KTiH3 (Pm-3m)

KTiH3 was built from KVH3 (Pm-3m; itself a randomly generated crystal) by replacing V by Ti.

The geometry is from PBE (Quantum ESPRESSO, 45 Ry cutoff) under symmetry constraints. Values from the machine-learned potential PET-OMat-S follow a separate relaxation.

Computing times, on virtual CPUs of a shared server
Method | k-points | One run
PBE (Quantum ESPRESSO) | 7×7×7 | 2.7 min on 2 CPUs
r2SCAN (VASP) | 7×7×7 | not given
PET-OMat-S | n/a | under 1 s on 1 CPU
One run is the wall time to compute the 10-atom cell from scratch, at fixed geometry with those k-points, plus any analysis of its bands, orbitals and charges, which differs between methods.

Bulk KTiH3 was computed with one antiparallel order, which can lower its symmetry. At its relaxed geometry under PBE, the parallel order ends about 20 meV per magnetic atom lower, so the moment, gap and stability given are not the ground state's.

The crystal is cubic (Pm-3m). Its 10-atom cell in POSCAR format:
KTiH3
1.0
0 3.9877 3.9877
3.9877 0 3.9877
3.9877 3.9877 0
H K Ti
6 2 2
Direct
0 0 0.5
0 0.5 0
0.5 0 0
0.5 0.5 0
0.5 0 0.5
0 0.5 0.5
0 0 0
0.5 0.5 0.5
0.25 0.25 0.25
0.75 0.75 0.75

Method | Formation energy (eV/atom) | Volume per atom (Å³) | Bulk modulus (GPa)
PBE | −0.068 | 12.68 | n/a
PET-OMat-S | −0.070 | 12.88 | 42

It has no band gap in PBE, and the states at the Fermi level are mainly Ti d.

At 0 K, PET-OMat-S finds no imaginary vibration in a supercell of 80 atoms.